Relaxed structures from a DFT study of these cases:
- H2 adsorbed on TiN(111), with a full layer of O in the places of the next N, and H on one O in three, carrying the product of O-H* + RuO4 → O* and (RuO4·H)*
- the reaction RuO3(OH)* + H2 → RuHO2(OH)2* on TiN(111), with a full layer of O in the places of the next N, and H on one O in three, carrying the product of O-H* + RuO4 → O* and (RuO4·H)*
- the reaction RuO3(OH)* + H2 → RuHO3* + H2O on TiN(111), with a full layer of O in the places of the next N, and H on one O in three, carrying the product of O-H* + RuO4 → O* and (RuO4·H)*
- the reaction RuO3(OH)* + H2 → (RuO3(OH)·H2)* (with its H-H bond parted) on TiN(111), with a full layer of O in the places of the next N, and H on one O in three, carrying the product of O-H* + RuO4 → O* and (RuO4·H)*

They can include metastable forms and reference structures, such as a clean host or a free molecule. Learned potentials proposed many of the starting structures, and made any amorphous part.

A slab (H6N36O28RuTi48), relaxed in r2SCAN+rVV10 with the first 48 atoms held:
119
Lattice="10.3475 0 0 -5.1737 8.9612 0 0 0 30" pbc="T T F"
O 1.725 0 6
O 6.898 0 6
O -0.862 1.494 6
O 4.312 1.494 6
O 1.725 2.987 6
O 6.898 2.987 6
O -0.862 4.481 6
O 4.312 4.481 6
O -3.449 5.974 6
O 1.725 5.974 6
O -0.862 7.468 6
O 4.312 7.468 6
Ti 3.449 0 6.95
Ti 8.623 0 6.95
Ti 0.862 1.494 6.95
Ti 6.036 1.494 6.95
Ti -1.725 2.987 6.95
Ti 3.449 2.987 6.95
Ti 0.862 4.481 6.95
Ti 6.036 4.481 6.95
Ti -1.725 5.974 6.95
Ti 3.449 5.974 6.95
Ti -4.312 7.468 6.95
Ti 0.862 7.468 6.95
N 0 0 8.17
N 5.174 0 8.17
N 2.587 1.494 8.17
N 7.761 1.494 8.17
N 0 2.987 8.17
N 5.174 2.987 8.17
N -2.587 4.481 8.17
N 2.587 4.481 8.17
N 0 5.974 8.17
N 5.174 5.974 8.17
N -2.587 7.468 8.17
N 2.587 7.468 8.17
Ti 1.725 0 9.389
Ti 6.898 0 9.389
Ti -0.862 1.494 9.389
Ti 4.312 1.494 9.389
Ti 1.725 2.987 9.389
Ti 6.898 2.987 9.389
Ti -0.862 4.481 9.389
Ti 4.312 4.481 9.389
Ti -3.449 5.974 9.389
Ti 1.725 5.974 9.389
Ti -0.862 7.468 9.389
Ti 4.312 7.468 9.389
N 0.858 1.49 10.613
N 6.037 1.492 10.611
N 3.457 3.005 10.601
N 8.63 2.971 10.601
N 0.86 4.482 10.612
N 6.031 4.486 10.613
N -1.737 5.98 10.612
N 3.461 5.977 10.61
N -4.309 7.469 10.608
N 0.848 7.467 10.595
N -1.734 8.957 10.613
N 3.462 8.957 10.611
Ti 2.605 1.532 11.77
Ti 7.776 1.473 11.808
Ti -0.002 2.983 11.83
Ti 5.176 2.989 11.823
Ti 7.778 4.444 11.77
Ti 2.594 4.499 11.803
Ti -0.024 5.989 11.814
Ti 2.55 7.466 11.759
Ti -0.016 8.949 11.815
Ti 5.204 6.011 11.878
Ti -2.632 7.469 11.881
Ti -5.143 8.926 11.88
N 1.754 0.05 13.021
N 4.319 1.504 13.049
N -3.423 5.929 13.024
N 1.716 5.974 13.044
N -0.861 7.468 13.049
N 4.238 7.467 13.001
N 1.72 8.959 13.048
N -0.857 1.487 13.064
N 1.734 2.993 13.055
N 6.907 2.98 13.052
N -0.859 4.474 13.051
N 4.315 4.486 13.057
Ti 3.42 0.036 14.181
Ti -1.759 5.943 14.183
Ti 0.871 1.384 14.289
Ti 3.436 2.998 14.316
Ti 8.614 2.976 14.316
Ti 6.038 4.608 14.293
Ti 3.53 6.033 14.261
Ti 0.865 7.47 14.301
Ti 3.518 8.907 14.253
Ti 6.036 1.507 14.377
Ti 0.861 4.475 14.373
O 5.185 0.002 15.213
O 2.591 1.506 15.218
O 7.745 1.489 15.213
O 0.004 2.999 15.207
O 5.181 2.981 15.212
O 2.571 4.49 15.215
O 7.753 4.467 15.225
O 0.007 5.976 15.216
O 2.582 7.457 15.222
O 10.337 0.004 15.291
O 5.13 5.928 15.303
O -2.505 7.485 15.454
H -1.981 7.45 16.272
Ti 5.885 7.572 16.547
H 6.526 5.163 17.427
O 6.788 6.076 17.584
H 3.632 6.817 17.592
O 4.303 7.505 17.652
O -3.769 8.627 17.757
Ru 5.9 7.259 19.048
H -2.931 5.715 20.048
H 4.907 8.067 20.139
H -4.675 8.526 20.123
O -3.463 6.435 20.416

A slab (H6N36O28RuTi48, net moment 0.6 μB), relaxed in r2SCAN+rVV10 with the first 48 atoms held:
119
Lattice="10.3475 0 0 -5.1737 8.9612 0 0 0 30" pbc="T T F"
O 1.725 0 6
O 6.898 0 6
O -0.862 1.494 6
O 4.312 1.494 6
O 1.725 2.987 6
O 6.898 2.987 6
O -0.862 4.481 6
O 4.312 4.481 6
O -3.449 5.974 6
O 1.725 5.974 6
O -0.862 7.468 6
O 4.312 7.468 6
Ti 3.449 0 6.95
Ti 8.623 0 6.95
Ti 0.862 1.494 6.95
Ti 6.036 1.494 6.95
Ti -1.725 2.987 6.95
Ti 3.449 2.987 6.95
Ti 0.862 4.481 6.95
Ti 6.036 4.481 6.95
Ti -1.725 5.974 6.95
Ti 3.449 5.974 6.95
Ti -4.312 7.468 6.95
Ti 0.862 7.468 6.95
N 0 0 8.17
N 5.174 0 8.17
N 2.587 1.494 8.17
N 7.761 1.494 8.17
N 0 2.987 8.17
N 5.174 2.987 8.17
N -2.587 4.481 8.17
N 2.587 4.481 8.17
N 0 5.974 8.17
N 5.174 5.974 8.17
N -2.587 7.468 8.17
N 2.587 7.468 8.17
Ti 1.725 0 9.389
Ti 6.898 0 9.389
Ti -0.862 1.494 9.389
Ti 4.312 1.494 9.389
Ti 1.725 2.987 9.389
Ti 6.898 2.987 9.389
Ti -0.862 4.481 9.389
Ti 4.312 4.481 9.389
Ti -3.449 5.974 9.389
Ti 1.725 5.974 9.389
Ti -0.862 7.468 9.389
Ti 4.312 7.468 9.389
N 0.858 1.49 10.614
N 6.038 1.493 10.613
N 3.457 3.004 10.6
N 8.63 2.971 10.6
N 0.861 4.481 10.613
N 6.031 4.485 10.613
N -1.736 5.98 10.613
N 3.46 5.976 10.61
N -4.309 7.469 10.607
N 0.848 7.467 10.594
N -1.733 8.958 10.613
N 3.462 8.958 10.611
Ti 2.607 1.532 11.772
Ti 7.78 1.474 11.813
Ti -0.003 2.981 11.834
Ti 5.174 2.992 11.826
Ti 7.779 4.444 11.771
Ti 2.597 4.497 11.808
Ti -0.021 5.99 11.815
Ti 2.549 7.466 11.76
Ti -0.014 8.947 11.817
Ti 5.205 6.012 11.877
Ti -2.634 7.47 11.88
Ti -5.142 8.925 11.88
N 1.754 0.048 13.021
N -3.423 5.93 13.022
N 1.716 5.975 13.047
N -0.862 7.468 13.05
N 4.239 7.468 13
N -0.858 1.487 13.065
N 4.319 1.504 13.051
N 1.734 2.993 13.058
N 6.907 2.981 13.055
N -0.859 4.474 13.052
N 4.315 4.485 13.058
N 1.72 8.959 13.05
Ti 3.42 0.039 14.181
Ti -1.758 5.94 14.181
Ti 3.511 8.911 14.243
Ti 0.871 1.394 14.275
Ti 3.433 2.997 14.323
Ti 8.611 2.976 14.321
Ti 6.036 4.602 14.281
Ti 3.526 6.03 14.251
Ti 0.871 7.47 14.309
Ti 6.033 1.508 14.374
Ti 0.859 4.475 14.372
O 5.183 -0.001 15.216
O 2.593 1.503 15.223
O 7.745 1.488 15.216
O 0.003 2.999 15.211
O 5.18 2.982 15.216
O 2.572 4.491 15.219
O 7.753 4.47 15.227
O 0.005 5.978 15.219
O 2.584 7.456 15.226
O 5.138 5.939 15.306
O 5.171 8.955 15.3
O -2.521 7.484 15.456
H -1.995 7.445 16.272
Ti 5.865 7.56 16.493
H 6.503 5.145 17.401
H 3.63 6.745 17.535
O 6.775 6.054 17.566
O 4.297 7.433 17.63
O -3.796 8.566 17.781
Ru 5.882 7.199 19.029
H -2.878 5.688 19.956
H 4.883 8.027 20.128
H -4.696 8.449 20.149
O -3.434 6.373 20.355

A slab (H6N36O28RuTi48), relaxed in r2SCAN+rVV10 with the first 48 atoms held:
119
Lattice="10.3475 0 0 -5.1737 8.9612 0 0 0 30" pbc="T T F"
O 1.725 0 6
O 6.898 0 6
O -0.862 1.494 6
O 4.312 1.494 6
O 1.725 2.987 6
O 6.898 2.987 6
O -0.862 4.481 6
O 4.312 4.481 6
O -3.449 5.974 6
O 1.725 5.974 6
O -0.862 7.468 6
O 4.312 7.468 6
Ti 3.449 0 6.95
Ti 8.623 0 6.95
Ti 0.862 1.494 6.95
Ti 6.036 1.494 6.95
Ti -1.725 2.987 6.95
Ti 3.449 2.987 6.95
Ti 0.862 4.481 6.95
Ti 6.036 4.481 6.95
Ti -1.725 5.974 6.95
Ti 3.449 5.974 6.95
Ti -4.312 7.468 6.95
Ti 0.862 7.468 6.95
N 0 0 8.17
N 5.174 0 8.17
N 2.587 1.494 8.17
N 7.761 1.494 8.17
N 0 2.987 8.17
N 5.174 2.987 8.17
N -2.587 4.481 8.17
N 2.587 4.481 8.17
N 0 5.974 8.17
N 5.174 5.974 8.17
N -2.587 7.468 8.17
N 2.587 7.468 8.17
Ti 1.725 0 9.389
Ti 6.898 0 9.389
Ti -0.862 1.494 9.389
Ti 4.312 1.494 9.389
Ti 1.725 2.987 9.389
Ti 6.898 2.987 9.389
Ti -0.862 4.481 9.389
Ti 4.312 4.481 9.389
Ti -3.449 5.974 9.389
Ti 1.725 5.974 9.389
Ti -0.862 7.468 9.389
Ti 4.312 7.468 9.389
N 0.857 1.49 10.613
N 6.037 1.492 10.611
N 3.457 3.005 10.601
N 8.63 2.971 10.601
N 0.86 4.482 10.611
N 6.031 4.486 10.613
N -1.738 5.98 10.612
N 3.462 5.977 10.61
N -4.309 7.468 10.609
N 0.848 7.467 10.595
N -1.735 8.957 10.612
N 3.463 8.957 10.611
Ti 2.604 1.532 11.769
Ti 7.775 1.472 11.805
Ti -0.001 2.984 11.829
Ti 5.176 2.989 11.822
Ti 7.777 4.443 11.771
Ti 2.592 4.499 11.8
Ti -0.024 5.988 11.813
Ti 2.55 7.467 11.758
Ti -0.017 8.949 11.814
Ti 5.204 6.01 11.879
Ti -2.631 7.469 11.882
Ti -5.143 8.927 11.88
N 1.754 0.05 13.022
N 4.319 1.504 13.048
N 6.923 5.928 13.025
N 1.716 5.973 13.043
N -0.86 7.469 13.048
N 4.236 7.467 13.001
N 1.721 8.96 13.047
N -0.857 1.487 13.064
N 1.734 2.993 13.054
N 6.907 2.98 13.052
N -0.859 4.474 13.05
N 4.315 4.486 13.057
Ti 3.421 0.036 14.181
Ti -1.758 5.945 14.181
Ti 0.872 1.379 14.296
Ti 3.437 2.999 14.314
Ti 8.616 2.975 14.314
Ti 6.036 4.615 14.306
Ti 3.529 6.036 14.264
Ti 0.863 7.471 14.298
Ti 3.521 8.905 14.259
Ti 6.038 1.508 14.377
Ti 0.862 4.475 14.375
O 5.187 0.003 15.211
O 2.591 1.507 15.216
O 7.745 1.489 15.211
O 0.005 2.998 15.206
O 5.181 2.982 15.209
O 2.57 4.489 15.213
O 7.753 4.466 15.225
O 0.009 5.975 15.214
O 2.581 7.458 15.22
O 10.334 0.004 15.285
O 5.123 5.927 15.298
O -2.492 7.487 15.454
H -1.971 7.441 16.273
Ti 5.907 7.576 16.572
H 6.708 5.173 17.507
O 6.797 6.126 17.592
H 3.702 6.779 17.657
O 4.322 7.516 17.683
O -3.79 8.684 17.744
Ru 5.908 7.32 19.084
H 4.892 8.095 20.124
H -4.653 8.591 20.097
O -3.54 6.371 20.437
H -3.568 6.763 21.318

A slab (H4N36O28RuTi48), relaxed in r2SCAN+rVV10 with the first 48 atoms held:
117
Lattice="10.3475 0 0 -5.1737 8.9612 0 0 0 30" pbc="T T F"
O 1.725 0 6
O 6.898 0 6
O -0.862 1.494 6
O 4.312 1.494 6
O 1.725 2.987 6
O 6.898 2.987 6
O -0.862 4.481 6
O 4.312 4.481 6
O -3.449 5.974 6
O 1.725 5.974 6
O -0.862 7.468 6
O 4.312 7.468 6
Ti 3.449 0 6.95
Ti 8.623 0 6.95
Ti 0.862 1.494 6.95
Ti 6.036 1.494 6.95
Ti -1.725 2.987 6.95
Ti 3.449 2.987 6.95
Ti 0.862 4.481 6.95
Ti 6.036 4.481 6.95
Ti -1.725 5.974 6.95
Ti 3.449 5.974 6.95
Ti -4.312 7.468 6.95
Ti 0.862 7.468 6.95
N 0 0 8.17
N 5.174 0 8.17
N 2.587 1.494 8.17
N 7.761 1.494 8.17
N 0 2.987 8.17
N 5.174 2.987 8.17
N -2.587 4.481 8.17
N 2.587 4.481 8.17
N 0 5.974 8.17
N 5.174 5.974 8.17
N -2.587 7.468 8.17
N 2.587 7.468 8.17
Ti 1.725 0 9.389
Ti 6.898 0 9.389
Ti -0.862 1.494 9.389
Ti 4.312 1.494 9.389
Ti 1.725 2.987 9.389
Ti 6.898 2.987 9.389
Ti -0.862 4.481 9.389
Ti 4.312 4.481 9.389
Ti -3.449 5.974 9.389
Ti 1.725 5.974 9.389
Ti -0.862 7.468 9.389
Ti 4.312 7.468 9.389
N 8.633 0.001 10.612
N 0.858 1.489 10.615
N 6.037 1.495 10.614
N -1.716 2.971 10.6
N 3.456 3.002 10.598
N 0.863 4.48 10.614
N 6.033 4.485 10.612
N -1.73 5.98 10.612
N 3.459 5.979 10.611
N -4.31 7.469 10.605
N 0.849 7.47 10.594
N -1.732 8.957 10.613
Ti 2.608 1.529 11.771
Ti 7.779 1.484 11.825
Ti -0.003 2.976 11.834
Ti 5.167 3.001 11.832
Ti -2.565 4.445 11.768
Ti 2.609 4.497 11.815
Ti -0.011 5.993 11.818
Ti 2.549 7.472 11.764
Ti -0.014 8.948 11.82
Ti 5.205 6.015 11.876
Ti -2.637 7.466 11.876
Ti -5.144 8.922 11.881
N 1.751 0.048 13.021
N -3.421 5.931 13.017
N -0.863 7.468 13.05
N 4.246 7.469 13.005
N -0.857 1.491 13.068
N 4.318 1.503 13.054
N 1.732 2.992 13.057
N 6.908 2.982 13.061
N -0.859 4.472 13.054
N 4.313 4.48 13.052
N 1.716 5.976 13.052
N 1.718 8.957 13.059
Ti 3.414 0.031 14.183
Ti 6.054 4.545 14.228
Ti -1.76 5.944 14.18
Ti 3.492 6.009 14.207
Ti 3.505 8.918 14.235
Ti 0.865 1.394 14.276
Ti 3.429 2.985 14.32
Ti 8.608 2.982 14.347
Ti 0.878 7.472 14.325
Ti 6.027 1.497 14.371
Ti 0.86 4.475 14.375
O 2.59 1.496 15.229
O 7.744 1.494 15.221
O 0.003 3 15.215
O 5.167 2.984 15.235
O -2.582 4.48 15.23
O 2.575 4.481 15.214
O 0.003 5.977 15.218
O 2.586 7.461 15.246
O 0.003 8.957 15.223
O -0.009 0.026 15.338
O 5.165 5.934 15.319
O -2.557 7.481 15.424
H -2.121 7.435 16.293
Ti 5.717 7.403 16.345
H 4.608 4.19 17.239
H 3.356 7.35 17.275
O 4.254 7.551 17.581
O -3.57 7.189 17.777
O 4.275 4.803 17.913
Ru 5.401 6.089 18.579
H -2.824 5.376 19.466
O 6.617 5.402 19.804

A slab (H4N36O28RuTi48, net moment 1 μB), relaxed in r2SCAN+rVV10 with the first 48 atoms held:
117
Lattice="10.3475 0 0 -5.1737 8.9612 0 0 0 30" pbc="T T F"
O 1.725 0 6
O 6.898 0 6
O -0.862 1.494 6
O 4.312 1.494 6
O 1.725 2.987 6
O 6.898 2.987 6
O -0.862 4.481 6
O 4.312 4.481 6
O -3.449 5.974 6
O 1.725 5.974 6
O -0.862 7.468 6
O 4.312 7.468 6
Ti 3.449 0 6.95
Ti 8.623 0 6.95
Ti 0.862 1.494 6.95
Ti 6.036 1.494 6.95
Ti -1.725 2.987 6.95
Ti 3.449 2.987 6.95
Ti 0.862 4.481 6.95
Ti 6.036 4.481 6.95
Ti -1.725 5.974 6.95
Ti 3.449 5.974 6.95
Ti -4.312 7.468 6.95
Ti 0.862 7.468 6.95
N 0 0 8.17
N 5.174 0 8.17
N 2.587 1.494 8.17
N 7.761 1.494 8.17
N 0 2.987 8.17
N 5.174 2.987 8.17
N -2.587 4.481 8.17
N 2.587 4.481 8.17
N 0 5.974 8.17
N 5.174 5.974 8.17
N -2.587 7.468 8.17
N 2.587 7.468 8.17
Ti 1.725 0 9.389
Ti 6.898 0 9.389
Ti -0.862 1.494 9.389
Ti 4.312 1.494 9.389
Ti 1.725 2.987 9.389
Ti 6.898 2.987 9.389
Ti -0.862 4.481 9.389
Ti 4.312 4.481 9.389
Ti -3.449 5.974 9.389
Ti 1.725 5.974 9.389
Ti -0.862 7.468 9.389
Ti 4.312 7.468 9.389
N 8.633 0.001 10.612
N 0.858 1.489 10.614
N 6.037 1.495 10.614
N -1.716 2.971 10.6
N 3.456 3.002 10.598
N 0.863 4.48 10.614
N 6.033 4.486 10.612
N -1.73 5.98 10.613
N 3.459 5.979 10.611
N -4.31 7.469 10.605
N 0.849 7.469 10.594
N -1.732 8.957 10.613
Ti 2.608 1.529 11.77
Ti 7.779 1.483 11.825
Ti -0.003 2.976 11.834
Ti 5.167 3.001 11.832
Ti -2.565 4.445 11.768
Ti 2.608 4.497 11.815
Ti -0.011 5.993 11.818
Ti 2.549 7.472 11.764
Ti -0.014 8.948 11.82
Ti 5.205 6.015 11.876
Ti -2.637 7.466 11.876
Ti -5.144 8.922 11.881
N 1.751 0.048 13.021
N -3.422 5.93 13.017
N -0.863 7.468 13.05
N 4.246 7.469 13.006
N -0.857 1.491 13.068
N 4.318 1.503 13.054
N 1.732 2.992 13.057
N 6.908 2.982 13.061
N -0.859 4.472 13.054
N 4.314 4.48 13.053
N 1.716 5.976 13.052
N 1.718 8.958 13.058
Ti 3.413 0.03 14.184
Ti 6.052 4.546 14.231
Ti -1.761 5.945 14.181
Ti 3.491 6.009 14.206
Ti 3.505 8.918 14.235
Ti 0.865 1.394 14.275
Ti 3.429 2.985 14.319
Ti 8.608 2.983 14.345
Ti 0.878 7.471 14.324
Ti 6.027 1.498 14.373
Ti 0.859 4.475 14.378
O 2.591 1.497 15.228
O 7.744 1.494 15.22
O 0.002 3.001 15.215
O 5.167 2.983 15.233
O -2.582 4.48 15.23
O 2.575 4.48 15.214
O 0.003 5.977 15.218
O 2.587 7.459 15.245
O 0.003 8.957 15.222
O -0.008 0.029 15.339
O 5.163 5.934 15.321
O -2.556 7.481 15.42
H -2.129 7.437 16.294
Ti 5.709 7.406 16.35
H 4.531 4.192 17.282
H 3.36 7.322 17.267
O 4.25 7.539 17.581
O -3.571 7.2 17.772
O 4.218 4.822 17.949
Ru 5.415 6.068 18.58
H -2.814 5.256 19.395
O 6.645 5.344 19.767

A slab (H4N36O28RuTi48), relaxed in r2SCAN+rVV10 with the first 48 atoms held:
117
Lattice="10.3475 0 0 -5.1737 8.9612 0 0 0 30" pbc="T T F"
O 1.725 0 6
O 6.898 0 6
O -0.862 1.494 6
O 4.312 1.494 6
O 1.725 2.987 6
O 6.898 2.987 6
O -0.862 4.481 6
O 4.312 4.481 6
O -3.449 5.974 6
O 1.725 5.974 6
O -0.862 7.468 6
O 4.312 7.468 6
Ti 3.449 0 6.95
Ti 8.623 0 6.95
Ti 0.862 1.494 6.95
Ti 6.036 1.494 6.95
Ti -1.725 2.987 6.95
Ti 3.449 2.987 6.95
Ti 0.862 4.481 6.95
Ti 6.036 4.481 6.95
Ti -1.725 5.974 6.95
Ti 3.449 5.974 6.95
Ti -4.312 7.468 6.95
Ti 0.862 7.468 6.95
N 0 0 8.17
N 5.174 0 8.17
N 2.587 1.494 8.17
N 7.761 1.494 8.17
N 0 2.987 8.17
N 5.174 2.987 8.17
N -2.587 4.481 8.17
N 2.587 4.481 8.17
N 0 5.974 8.17
N 5.174 5.974 8.17
N -2.587 7.468 8.17
N 2.587 7.468 8.17
Ti 1.725 0 9.389
Ti 6.898 0 9.389
Ti -0.862 1.494 9.389
Ti 4.312 1.494 9.389
Ti 1.725 2.987 9.389
Ti 6.898 2.987 9.389
Ti -0.862 4.481 9.389
Ti 4.312 4.481 9.389
Ti -3.449 5.974 9.389
Ti 1.725 5.974 9.389
Ti -0.862 7.468 9.389
Ti 4.312 7.468 9.389
N 0.857 1.49 10.614
N 6.037 1.493 10.611
N 3.457 3.004 10.6
N 8.63 2.971 10.601
N 0.861 4.482 10.612
N 6.031 4.486 10.613
N -1.736 5.98 10.612
N 3.461 5.978 10.61
N -4.309 7.469 10.608
N 0.849 7.467 10.595
N -1.734 8.957 10.613
N 3.462 8.958 10.611
Ti 2.605 1.532 11.769
Ti 7.776 1.474 11.81
Ti -0.002 2.984 11.83
Ti 5.174 2.991 11.825
Ti 7.779 4.444 11.77
Ti 2.597 4.499 11.805
Ti -0.022 5.989 11.814
Ti 2.55 7.467 11.76
Ti -0.015 8.948 11.814
Ti 5.205 6.012 11.879
Ti -2.633 7.468 11.881
Ti -5.142 8.926 11.88
N 1.754 0.05 13.02
N 4.319 1.503 13.049
N -3.424 5.931 13.025
N 1.716 5.974 13.045
N -0.861 7.469 13.048
N 4.239 7.468 13.003
N 1.721 8.959 13.05
N -0.857 1.487 13.064
N 1.734 2.993 13.055
N 6.907 2.981 13.055
N -0.86 4.474 13.051
N 4.314 4.484 13.057
Ti 3.421 0.039 14.179
Ti -1.759 5.941 14.182
Ti 0.87 1.387 14.287
Ti 3.435 2.998 14.318
Ti 8.612 2.978 14.318
Ti 6.036 4.6 14.282
Ti 3.526 6.027 14.252
Ti 0.868 7.47 14.301
Ti 3.52 8.906 14.256
Ti 6.036 1.505 14.377
Ti 0.86 4.476 14.372
O 5.184 0 15.213
O 2.592 1.505 15.22
O 7.745 1.489 15.214
O 0.005 2.999 15.207
O 5.18 2.978 15.213
O 2.57 4.488 15.217
O 7.753 4.469 15.228
O 0.006 5.977 15.217
O 2.582 7.456 15.223
O -0.005 0.01 15.293
O 5.127 5.918 15.319
O -2.508 7.489 15.458
H -1.98 7.45 16.273
Ti 5.879 7.536 16.503
H 6.558 5.118 17.364
H 3.568 6.841 17.401
O 6.866 6.014 17.552
O 4.228 7.518 17.593
O -3.844 8.522 17.827
Ru 5.783 7.038 18.893
H -3.127 5.494 20.144
O 6.603 6.209 20.348

A slab (H4N36O28RuTi48, net moment 0.9 μB), relaxed in r2SCAN+rVV10 with the first 48 atoms held:
117
Lattice="10.3475 0 0 -5.1737 8.9612 0 0 0 30" pbc="T T F"
O 1.725 0 6
O 6.898 0 6
O -0.862 1.494 6
O 4.312 1.494 6
O 1.725 2.987 6
O 6.898 2.987 6
O -0.862 4.481 6
O 4.312 4.481 6
O -3.449 5.974 6
O 1.725 5.974 6
O -0.862 7.468 6
O 4.312 7.468 6
Ti 3.449 0 6.95
Ti 8.623 0 6.95
Ti 0.862 1.494 6.95
Ti 6.036 1.494 6.95
Ti -1.725 2.987 6.95
Ti 3.449 2.987 6.95
Ti 0.862 4.481 6.95
Ti 6.036 4.481 6.95
Ti -1.725 5.974 6.95
Ti 3.449 5.974 6.95
Ti -4.312 7.468 6.95
Ti 0.862 7.468 6.95
N 0 0 8.17
N 5.174 0 8.17
N 2.587 1.494 8.17
N 7.761 1.494 8.17
N 0 2.987 8.17
N 5.174 2.987 8.17
N -2.587 4.481 8.17
N 2.587 4.481 8.17
N 0 5.974 8.17
N 5.174 5.974 8.17
N -2.587 7.468 8.17
N 2.587 7.468 8.17
Ti 1.725 0 9.389
Ti 6.898 0 9.389
Ti -0.862 1.494 9.389
Ti 4.312 1.494 9.389
Ti 1.725 2.987 9.389
Ti 6.898 2.987 9.389
Ti -0.862 4.481 9.389
Ti 4.312 4.481 9.389
Ti -3.449 5.974 9.389
Ti 1.725 5.974 9.389
Ti -0.862 7.468 9.389
Ti 4.312 7.468 9.389
N 0.859 1.49 10.614
N 6.038 1.494 10.614
N 3.457 3.003 10.599
N 8.63 2.972 10.599
N 0.862 4.48 10.614
N 6.032 4.485 10.613
N -1.734 5.98 10.613
N 3.459 5.976 10.611
N -4.309 7.469 10.605
N 0.849 7.467 10.594
N -1.731 8.958 10.614
N 3.461 8.959 10.611
Ti 2.608 1.532 11.774
Ti 7.784 1.478 11.819
Ti -0.005 2.978 11.836
Ti 5.171 2.996 11.831
Ti -2.566 4.445 11.772
Ti 2.603 4.494 11.815
Ti -0.018 5.992 11.816
Ti 2.548 7.468 11.762
Ti -0.012 8.946 11.818
Ti 5.205 6.015 11.876
Ti -2.637 7.47 11.878
Ti -5.142 8.924 11.88
N 1.753 0.046 13.022
N -3.422 5.932 13.021
N 1.715 5.976 13.049
N 4.243 7.469 13
N -0.858 1.489 13.065
N 4.318 1.505 13.053
N 1.735 2.992 13.061
N 6.908 2.982 13.057
N -0.859 4.472 13.053
N 4.314 4.484 13.059
N -0.863 7.468 13.05
N 1.719 8.958 13.054
Ti 3.421 0.042 14.179
Ti -1.756 5.936 14.18
Ti 3.519 6.022 14.233
Ti 3.502 8.915 14.232
Ti 0.873 1.409 14.258
Ti 3.433 2.995 14.334
Ti 8.609 2.978 14.333
Ti 6.037 4.586 14.259
Ti 0.878 7.468 14.322
Ti 6.031 1.504 14.368
Ti 0.859 4.475 14.365
O 2.595 1.501 15.227
O 7.747 1.489 15.22
O 0.001 3 15.215
O 5.18 2.983 15.221
O 2.575 4.491 15.224
O 7.757 4.473 15.229
O 0.002 5.981 15.222
O 2.585 7.456 15.231
O 0.006 8.957 15.22
O 5.148 5.949 15.318
O 5.178 8.95 15.318
O -2.536 7.48 15.457
H -2.009 7.453 16.273
Ti 5.836 7.53 16.407
H 6.412 5.089 17.384
H 3.633 6.679 17.424
O 6.791 5.963 17.537
O 4.273 7.377 17.604
O -3.81 8.458 17.81
Ru 5.873 7.06 18.923
H -2.807 5.672 19.994
O -3.464 6.318 20.293

A slab (H4N36O27RuTi48, net moment 1 μB), relaxed in r2SCAN+rVV10 with the first 48 atoms held:
116
Lattice="10.3475 0 0 -5.1737 8.9612 0 0 0 30" pbc="T T F"
O 1.725 0 6
O 6.898 0 6
O -0.862 1.494 6
O 4.312 1.494 6
O 1.725 2.987 6
O 6.898 2.987 6
O -0.862 4.481 6
O 4.312 4.481 6
O -3.449 5.974 6
O 1.725 5.974 6
O -0.862 7.468 6
O 4.312 7.468 6
Ti 3.449 0 6.95
Ti 8.623 0 6.95
Ti 0.862 1.494 6.95
Ti 6.036 1.494 6.95
Ti -1.725 2.987 6.95
Ti 3.449 2.987 6.95
Ti 0.862 4.481 6.95
Ti 6.036 4.481 6.95
Ti -1.725 5.974 6.95
Ti 3.449 5.974 6.95
Ti -4.312 7.468 6.95
Ti 0.862 7.468 6.95
N 0 0 8.17
N 5.174 0 8.17
N 2.587 1.494 8.17
N 7.761 1.494 8.17
N 0 2.987 8.17
N 5.174 2.987 8.17
N -2.587 4.481 8.17
N 2.587 4.481 8.17
N 0 5.974 8.17
N 5.174 5.974 8.17
N -2.587 7.468 8.17
N 2.587 7.468 8.17
Ti 1.725 0 9.389
Ti 6.898 0 9.389
Ti -0.862 1.494 9.389
Ti 4.312 1.494 9.389
Ti 1.725 2.987 9.389
Ti 6.898 2.987 9.389
Ti -0.862 4.481 9.389
Ti 4.312 4.481 9.389
Ti -3.449 5.974 9.389
Ti 1.725 5.974 9.389
Ti -0.862 7.468 9.389
Ti 4.312 7.468 9.389
N 8.633 0 10.613
N 0.856 1.489 10.613
N 6.036 1.494 10.612
N -1.717 2.972 10.6
N 3.455 3.002 10.597
N 0.862 4.481 10.612
N 6.033 4.486 10.613
N -1.731 5.98 10.613
N 3.461 5.979 10.61
N -4.31 7.467 10.607
N 0.85 7.47 10.594
N -1.733 8.957 10.614
Ti 2.603 1.53 11.768
Ti 7.775 1.483 11.818
Ti -0.002 2.981 11.831
Ti 5.166 2.998 11.828
Ti -2.565 4.448 11.771
Ti 2.608 4.499 11.812
Ti -0.01 5.994 11.821
Ti 2.55 7.469 11.765
Ti -0.015 8.948 11.819
Ti 5.203 6.013 11.882
Ti -2.636 7.465 11.879
Ti -5.144 8.922 11.88
N 1.751 0.049 13.024
N 4.319 1.498 13.049
N 6.92 5.932 13.028
N 4.251 7.468 13.013
N -0.856 1.494 13.064
N 1.733 2.996 13.052
N 6.908 2.981 13.059
N -0.862 4.473 13.054
N 4.313 4.479 13.051
N 1.717 5.975 13.053
N -0.865 7.468 13.051
N 1.72 8.957 13.055
Ti 3.417 0.036 14.182
Ti 6.048 4.538 14.238
Ti -1.759 5.938 14.182
Ti 3.482 6.005 14.206
Ti 3.515 8.917 14.234
Ti 0.865 1.392 14.288
Ti 3.432 2.986 14.3
Ti 8.611 2.983 14.346
Ti 0.868 7.468 14.316
Ti 6.03 1.496 14.382
Ti 0.856 4.477 14.364
O 2.588 1.501 15.226
O 7.745 1.492 15.216
O 0.004 3.003 15.212
O 5.17 2.97 15.212
O 2.574 4.471 15.234
O 7.762 4.476 15.228
O 0.003 5.979 15.218
O 2.583 7.466 15.248
O 0.005 8.959 15.22
O -0.017 0.07 15.332
O 5.124 5.883 15.362
O -2.54 7.489 15.457
H -2.061 7.41 16.3
Ti 5.782 7.393 16.339
H 3.337 7.517 16.97
H 3.219 4.099 17.242
O 4.166 7.558 17.485
O -3.734 6.864 17.76
Ru 4.896 5.742 17.925
O 3.686 4.33 18.06
H 4.952 6.049 19.441
